Relaxed structures: P-3m1 Ta2C(0001) on 4H SiC(0001)A

4 cells of Ta2C(0001) on 4 of SiC(0001)A, with [2-1-10] along [11-20]; the film is strained by −0.9% and −0.9% in the plane and +0.8% along its normal. The learned potential PET-MAD placed the film on the substrate, for up to three pairs of terminations. DFT then relaxed up to 6 Å on each side of the interface, with the rest of the substrate held and the rest of the film rigid, and the same atoms of each slab alone.

The interface (52 C, 40 Si and 24 Ta atoms), relaxed in r2SCAN+rVV10:
116
Lattice="6.1479 0 0 -3.074 5.3243 0 0 0 51.84" pbc="T T F"
Si 3.072 1.773 6.756
C 1.629 0.942 7.684
C 4.512 0.941 7.681
C 3.071 3.441 7.679
C -0.004 3.549 7.817
Si 3.071 5.324 8.028
Si -1.455 2.71 8.376
Si 1.448 2.712 8.374
Si -0.003 5.225 8.376
C 3.073 5.324 10.083
C 3.073 0.009 10.255
C 1.545 2.656 10.253
C 4.6 2.656 10.253
Si -0.001 1.761 10.82
Si -1.55 4.443 10.82
Si 1.548 4.443 10.821
Si 3.073 1.773 10.854
C 0 1.775 12.723
C 3.074 1.775 12.723
C -1.537 4.437 12.723
C 1.537 4.437 12.723
Si 0 0 13.346
Si 3.074 0 13.346
Si -1.537 2.662 13.346
Si 1.537 2.662 13.346
C 0 0 15.232
C 3.074 0 15.232
C -1.537 2.662 15.232
C 1.537 2.662 15.232
Si 1.537 0.887 15.862
Si 4.611 0.887 15.862
Si 0 3.549 15.862
Si 3.074 3.549 15.862
C 1.537 0.887 17.754
C 4.611 0.887 17.754
C 0 3.549 17.754
C 3.074 3.549 17.754
Si 0 0 18.378
Si 3.074 0 18.378
Si -1.537 2.662 18.378
Si 1.537 2.662 18.378
C 0 0 20.263
C 3.074 0 20.263
C -1.537 2.662 20.263
C 1.537 2.662 20.263
Si 0 1.775 20.894
Si 3.074 1.775 20.894
Si -1.537 4.437 20.894
Si 1.537 4.437 20.894
C 0 1.775 22.786
C 3.074 1.775 22.786
C -1.537 4.437 22.786
C 1.537 4.437 22.786
Si 0 0 23.409
Si 3.074 0 23.409
Si -1.537 2.662 23.409
Si 1.537 2.662 23.409
C 0 0 25.294
C 3.074 0 25.294
C -1.537 2.662 25.294
C 1.537 2.662 25.294
Si 1.537 0.887 25.947
Si 4.611 0.882 25.919
Si 0.005 3.553 25.919
Si 3.069 3.552 25.918
C 1.537 0.888 27.846
C 4.61 0.883 27.81
C 0.004 3.552 27.809
C 3.069 3.552 27.808
Si -1.538 2.663 28.361
Si 1.536 2.689 28.478
Si 0.022 5.311 28.48
Si 3.051 5.311 28.478
C 1.535 2.678 30.345
C 4.609 2.663 30.258
C 0.012 5.318 30.347
C 3.059 5.318 30.344
Si 0.021 1.763 30.726
Si 3.048 1.762 30.724
Si -1.539 4.466 30.724
Ta 1.536 2.689 32.657
Ta 4.608 2.664 32.707
Ta 0.02 5.313 32.654
Ta 3.05 5.312 32.657
C 1.535 0.888 33.919
C 4.61 0.883 33.969
C 0.004 3.553 33.969
C 3.067 3.553 33.97
Ta 0 1.775 35.185
Ta 3.068 1.775 35.185
Ta -1.541 4.442 35.185
Ta 1.532 4.439 35.194
Ta -1.535 2.662 37.639
Ta 1.539 2.662 37.639
Ta -3.072 5.324 37.639
Ta 0.002 5.324 37.639
C 1.539 0.887 38.904
C 4.613 0.887 38.904
C 0.002 3.549 38.904
C 3.076 3.549 38.904
Ta 0.002 1.774 40.169
Ta 3.076 1.774 40.169
Ta -1.535 4.436 40.169
Ta 1.539 4.436 40.169
Ta 0.006 0.003 42.59
Ta 3.08 0.003 42.59
Ta -1.531 2.665 42.59
Ta 1.543 2.665 42.59
C 1.543 0.891 43.855
C 4.617 0.891 43.855
C 0.006 3.553 43.855
C 3.08 3.553 43.855
Ta 0.003 1.779 45.136
Ta 3.077 1.779 45.136
Ta -1.534 4.441 45.136
Ta 1.54 4.441 45.136

The strained slab of P-3m1 Ta2C(0001) alone (12 C and 24 Ta atoms), relaxed in r2SCAN+rVV10:
36
Lattice="6.1479 0 0 -3.074 5.3243 0 0 0 25.6" pbc="T T F"
Ta -0.001 0.004 6.59
Ta 3.073 0.004 6.59
Ta -1.538 2.666 6.59
Ta 1.536 2.666 6.59
C 1.535 0.892 7.826
C 4.609 0.892 7.826
C -0.002 3.554 7.826
C 3.072 3.554 7.826
Ta -0.005 1.781 9.076
Ta 3.069 1.781 9.076
Ta -1.542 4.443 9.076
Ta 1.532 4.443 9.076
Ta 0 0.004 11.534
Ta 3.074 0.004 11.534
Ta -1.537 2.666 11.534
Ta 1.537 2.666 11.534
C 1.537 0.891 12.8
C 4.611 0.891 12.8
C 0 3.553 12.8
C 3.074 3.553 12.8
Ta 0 1.779 14.065
Ta 3.074 1.779 14.065
Ta -1.537 4.441 14.065
Ta 1.537 4.441 14.065
Ta 0.004 0.008 16.485
Ta 3.078 0.008 16.485
Ta -1.533 2.67 16.485
Ta 1.541 2.67 16.485
C 1.541 0.896 17.751
C 4.615 0.896 17.751
C 0.004 3.558 17.751
C 3.078 3.558 17.751
Ta 0.001 1.783 19.032
Ta 3.075 1.783 19.032
Ta -1.536 4.446 19.032
Ta 1.538 4.446 19.032

The interface (52 C, 40 Si and 24 Ta atoms), relaxed in r2SCAN+rVV10:
116
Lattice="6.1479 0 0 -3.074 5.3243 0 0 0 51.2" pbc="T T F"
C 1.532 0.915 6.55
C 0.015 3.538 6.561
C 3.045 3.537 6.556
Si 1.531 2.664 6.981
Si -1.545 2.845 7.056
Si -2.903 5.225 7.065
Si -0.171 5.233 7.058
C 3.09 0.01 8.966
C 6.129 0.01 8.967
C 4.609 2.639 8.967
C 1.536 2.662 8.972
Si 0.011 1.781 9.573
Si 3.061 1.78 9.573
Si -1.537 4.435 9.575
Si 1.536 4.423 9.573
C 0 1.775 11.469
C 3.074 1.775 11.469
C -1.537 4.437 11.469
C 1.537 4.437 11.469
Si 0 0 12.092
Si 3.074 0 12.092
Si -1.537 2.662 12.092
Si 1.537 2.662 12.092
C 0 0 13.978
C 3.074 0 13.978
C -1.537 2.662 13.978
C 1.537 2.662 13.978
Si 1.537 0.887 14.609
Si 4.611 0.887 14.609
Si 0 3.549 14.609
Si 3.074 3.549 14.609
C 1.537 0.887 16.5
C 4.611 0.887 16.5
C 0 3.549 16.5
C 3.074 3.549 16.5
Si 0 0 17.124
Si 3.074 0 17.124
Si -1.537 2.662 17.124
Si 1.537 2.662 17.124
C 0 0 19.009
C 3.074 0 19.009
C -1.537 2.662 19.009
C 1.537 2.662 19.009
Si 0 1.775 19.64
Si 3.074 1.775 19.64
Si -1.537 4.437 19.64
Si 1.537 4.437 19.64
C 0 1.775 21.532
C 3.074 1.775 21.532
C -1.537 4.437 21.532
C 1.537 4.437 21.532
Si 0 0 22.155
Si 3.074 0 22.155
Si -1.537 2.662 22.155
Si 1.537 2.662 22.155
C 0 0 24.041
C 3.074 0 24.041
C -1.537 2.662 24.041
C 1.537 2.662 24.041
Si 1.537 0.887 24.671
Si 4.611 0.887 24.671
Si 0 3.549 24.671
Si 3.074 3.549 24.671
C 3.074 3.55 26.529
C 1.543 0.885 26.582
C 4.605 0.884 26.582
C 0.001 3.558 26.582
Si 3.073 0.001 27.239
Si 1.557 2.675 27.17
Si 4.591 2.675 27.168
Si 3.074 5.302 27.17
C 1.564 2.678 29.042
C 4.587 2.678 29.037
C 3.075 5.296 29.043
C 3.073 0.002 29.21
Si 0.001 1.777 29.51
Si 3.077 1.812 29.801
Si -1.565 4.419 29.801
Si 1.566 4.422 29.798
C -0.007 1.784 31.25
Ta 3.067 0.01 32.316
Ta 6.137 0.01 32.329
Ta 1.528 2.675 32.329
Ta 4.602 2.672 32.329
C 1.536 0.893 33.581
C 4.597 0.892 33.583
C -0.007 3.567 33.582
C 3.068 3.558 33.619
Ta -0.006 1.784 34.82
Ta 3.067 1.774 34.829
Ta 1.524 4.45 34.83
Ta -1.535 4.451 34.829
Ta -0.006 0.01 37.274
Ta 3.068 0.01 37.274
Ta -1.543 2.672 37.274
Ta 1.531 2.672 37.274
C 1.531 0.897 38.539
C 4.605 0.897 38.539
C -0.006 3.559 38.539
C 3.068 3.559 38.539
Ta -0.006 1.784 39.804
Ta 3.068 1.784 39.804
Ta -1.543 4.447 39.804
Ta 1.531 4.447 39.804
Ta -0.001 0.014 42.225
Ta 3.073 0.014 42.225
Ta -1.538 2.676 42.225
Ta 1.536 2.676 42.225
C 1.536 0.901 43.49
C 4.609 0.901 43.49
C -0.002 3.564 43.49
C 3.072 3.564 43.49
Ta -0.005 1.789 44.771
Ta 3.069 1.789 44.771
Ta -1.542 4.451 44.771
Ta 1.532 4.451 44.771

The interface (52 C, 40 Si and 24 Ta atoms), relaxed in r2SCAN+rVV10:
116
Lattice="6.1479 0 0 -3.074 5.3243 0 0 0 51.2" pbc="T T F"
C 0.018 0.01 6.547
C 3.049 0.013 6.552
C 1.536 2.64 6.555
Si 1.532 0.888 6.983
Si 4.608 0.702 7.056
Si 0.149 3.639 7.053
Si 2.921 3.638 7.052
C 1.536 0.887 8.971
C 4.61 0.903 8.965
C -0.016 3.542 8.964
C 3.088 3.54 8.964
Si 0.014 0.008 9.549
Si 1.536 2.645 9.55
Si 3.058 0.009 9.55
Si 4.611 2.661 9.558
C 0 0 11.449
C 3.074 0 11.449
C -1.537 2.662 11.449
C 1.537 2.662 11.449
Si 0 1.775 12.079
Si 3.074 1.775 12.079
Si -1.537 4.437 12.079
Si 1.537 4.437 12.079
C 0 1.775 13.971
C 3.074 1.775 13.971
C -1.537 4.437 13.971
C 1.537 4.437 13.971
Si 0 0 14.595
Si 3.074 0 14.595
Si -1.537 2.662 14.595
Si 1.537 2.662 14.595
C 0 0 16.48
C 3.074 0 16.48
C -1.537 2.662 16.48
C 1.537 2.662 16.48
Si 1.537 0.887 17.111
Si 4.611 0.887 17.111
Si 0 3.549 17.111
Si 3.074 3.549 17.111
C 1.537 0.887 19.003
C 4.611 0.887 19.003
C 0 3.549 19.003
C 3.074 3.549 19.003
Si 0 0 19.626
Si 3.074 0 19.626
Si -1.537 2.662 19.626
Si 1.537 2.662 19.626
C 0 0 21.512
C 3.074 0 21.512
C -1.537 2.662 21.512
C 1.537 2.662 21.512
Si 0 1.775 22.142
Si 3.074 1.775 22.142
Si -1.537 4.437 22.142
Si 1.537 4.437 22.142
C 0 1.775 24.034
C 3.074 1.775 24.034
C -1.537 4.437 24.034
C 1.537 4.437 24.034
Si 0 0 24.657
Si 3.074 0 24.657
Si -1.537 2.662 24.657
Si 1.537 2.662 24.657
C 3.083 0.005 26.544
C 6.139 0.005 26.545
C 4.611 2.652 26.544
C 1.538 2.662 26.558
Si 1.537 0.866 27.16
Si 4.611 0.888 27.212
Si -0.018 3.56 27.158
Si 3.093 3.56 27.16
C 1.539 0.859 29.04
C -0.023 3.563 29.034
C 3.1 3.563 29.039
C 4.611 0.888 29.19
Si 1.538 2.662 29.5
Si -1.533 2.694 29.792
Si -3.047 5.309 29.79
Si -0.025 5.306 29.792
C 1.528 2.67 31.243
Ta 1.524 0.899 32.322
Ta 4.601 0.896 32.317
Ta -0.009 3.557 32.322
Ta 3.06 3.559 32.322
C -0.016 1.778 33.578
C 3.071 1.779 33.577
C -1.545 4.444 33.614
C 1.528 4.453 33.578
Ta 3.073 0.012 34.825
Ta 6.133 0.011 34.826
Ta 1.528 2.67 34.814
Ta 4.603 2.66 34.825
Ta 1.529 0.895 37.269
Ta 4.603 0.895 37.269
Ta -0.008 3.557 37.269
Ta 3.066 3.557 37.269
C -0.008 1.782 38.535
C 3.066 1.782 38.535
C -1.545 4.444 38.535
C 1.529 4.444 38.535
Ta 3.066 0.008 39.8
Ta 6.14 0.008 39.8
Ta 1.529 2.67 39.8
Ta 4.603 2.67 39.8
Ta 1.534 0.899 42.22
Ta 4.608 0.899 42.22
Ta -0.003 3.561 42.22
Ta 3.071 3.561 42.22
C -0.004 1.787 43.485
C 3.07 1.787 43.485
C -1.541 4.449 43.485
C 1.533 4.449 43.485
Ta -0.007 0.012 44.766
Ta 3.067 0.012 44.766
Ta -1.544 2.675 44.766
Ta 1.53 2.675 44.766
